Relaxed surfaces of Pd2Zr2Hf (P4/nmm)

Miller indices refer to the conventional cell with roughly a = 3.3 Å, c = 17.3 Å. A slab's termination, or an adsorbate's site, needn't be the most stable one. Unless it was free, the lattice is the bulk crystal's, which may come from another functional.

A (001) slab (2 Hf, 4 Pd and 4 Zr atoms), relaxed in RPBE:
10
Lattice="3.4048 0 0 0 3.4048 0 0 0 30.5179" pbc="T T F"
Pd 2.554 2.554 7.494
Zr 0.851 0.851 8.896
Hf 2.554 2.554 10.892
Pd 0.851 0.851 12.547
Zr 2.554 2.554 14.251
Zr 0.851 0.851 16.266
Pd 2.554 2.554 17.971
Hf 0.851 0.851 19.626
Zr 2.554 2.554 21.622
Pd 0.851 0.851 23.024

A (001) slab with H added as an adsorbate (1 H, 8 Hf, 16 Pd and 16 Zr atoms), relaxed in RPBE with the first 28 atoms held:
41
Lattice="6.8096 0 0 0 6.8096 0 0 0 30.5179" pbc="T T F"
Pd 2.554 2.554 6.244
Pd 5.958 2.554 6.244
Pd 2.554 5.958 6.244
Pd 5.958 5.958 6.244
Zr 0.851 0.851 7.646
Zr 4.256 0.851 7.646
Zr 0.851 4.256 7.646
Zr 4.256 4.256 7.646
Hf 2.554 2.554 9.642
Hf 5.958 2.554 9.642
Hf 2.554 5.958 9.642
Hf 5.958 5.958 9.642
Pd 0.851 0.851 11.297
Pd 4.256 0.851 11.297
Pd 0.851 4.256 11.297
Pd 4.256 4.256 11.297
Zr 2.554 2.554 13.001
Zr 5.958 2.554 13.001
Zr 2.554 5.958 13.001
Zr 5.958 5.958 13.001
Zr 0.851 0.851 15.016
Zr 4.256 0.851 15.016
Zr 0.851 4.256 15.016
Zr 4.256 4.256 15.016
Pd 2.554 2.554 16.721
Pd 5.958 2.554 16.721
Pd 2.554 5.958 16.721
Pd 5.958 5.958 16.721
Hf 0.866 0.851 18.377
Hf 4.241 0.851 18.377
Hf 0.874 4.256 18.385
Hf 4.233 4.256 18.385
Zr 5.958 2.566 20.335
Zr 5.958 5.946 20.335
Zr 2.554 2.537 20.439
Zr 2.554 5.975 20.439
Pd 0.794 4.256 21.792
Pd 4.313 4.256 21.792
Pd 0.684 0.851 21.854
Pd 4.423 0.851 21.854
H 2.554 0.851 22.036

A (001) slab with H added as an adsorbate (1 H, 8 Hf, 16 Pd and 16 Zr atoms), relaxed in RPBE with the first 28 atoms held:
41
Lattice="6.8096 0 0 0 6.8096 0 0 0 30.5179" pbc="T T F"
Pd 2.554 2.554 6.244
Pd 5.958 2.554 6.244
Pd 2.554 5.958 6.244
Pd 5.958 5.958 6.244
Zr 0.851 0.851 7.646
Zr 4.256 0.851 7.646
Zr 0.851 4.256 7.646
Zr 4.256 4.256 7.646
Hf 2.554 2.554 9.642
Hf 5.958 2.554 9.642
Hf 2.554 5.958 9.642
Hf 5.958 5.958 9.642
Pd 0.851 0.851 11.297
Pd 4.256 0.851 11.297
Pd 0.851 4.256 11.297
Pd 4.256 4.256 11.297
Zr 2.554 2.554 13.001
Zr 5.958 2.554 13.001
Zr 2.554 5.958 13.001
Zr 5.958 5.958 13.001
Zr 0.851 0.851 15.016
Zr 4.256 0.851 15.016
Zr 0.851 4.256 15.016
Zr 4.256 4.256 15.016
Pd 2.554 2.554 16.721
Pd 5.958 2.554 16.721
Pd 2.554 5.958 16.721
Pd 5.958 5.958 16.721
Hf 0.853 0.859 18.383
Hf 4.26 0.863 18.378
Hf 0.853 4.249 18.383
Hf 4.26 4.244 18.378
Zr 2.556 2.554 20.372
Zr 5.982 2.554 20.393
Zr 2.564 5.958 20.352
Zr 5.95 5.958 20.386
Pd 0.851 0.75 21.774
Pd 4.248 0.884 21.776
Pd 4.248 4.223 21.776
Pd 0.851 4.357 21.774
H 0.163 5.958 22.52

A (001) slab with H added as an adsorbate (1 H, 8 Hf, 16 Pd and 16 Zr atoms), relaxed in RPBE with the first 28 atoms held:
41
Lattice="6.8096 0 0 0 6.8096 0 0 0 30.5179" pbc="T T F"
Pd 2.554 2.554 6.244
Pd 5.958 2.554 6.244
Pd 2.554 5.958 6.244
Pd 5.958 5.958 6.244
Zr 0.851 0.851 7.646
Zr 4.256 0.851 7.646
Zr 0.851 4.256 7.646
Zr 4.256 4.256 7.646
Hf 2.554 2.554 9.642
Hf 5.958 2.554 9.642
Hf 2.554 5.958 9.642
Hf 5.958 5.958 9.642
Pd 0.851 0.851 11.297
Pd 4.256 0.851 11.297
Pd 0.851 4.256 11.297
Pd 4.256 4.256 11.297
Zr 2.554 2.554 13.001
Zr 5.958 2.554 13.001
Zr 2.554 5.958 13.001
Zr 5.958 5.958 13.001
Zr 0.851 0.851 15.016
Zr 4.256 0.851 15.016
Zr 0.851 4.256 15.016
Zr 4.256 4.256 15.016
Pd 2.554 2.554 16.721
Pd 5.958 2.554 16.721
Pd 2.554 5.958 16.721
Pd 5.958 5.958 16.721
Hf 0.852 0.85 18.379
Hf 4.256 0.85 18.383
Hf 0.852 4.256 18.383
Hf 4.257 4.256 18.386
Zr 2.549 2.547 20.377
Zr 5.964 2.548 20.377
Zr 2.548 5.964 20.378
Zr 5.965 5.964 20.378
Pd 4.257 0.85 21.767
Pd 0.848 0.861 21.769
Pd 0.852 4.252 21.767
Pd 4.256 4.256 21.8
H 0.836 0.886 23.389
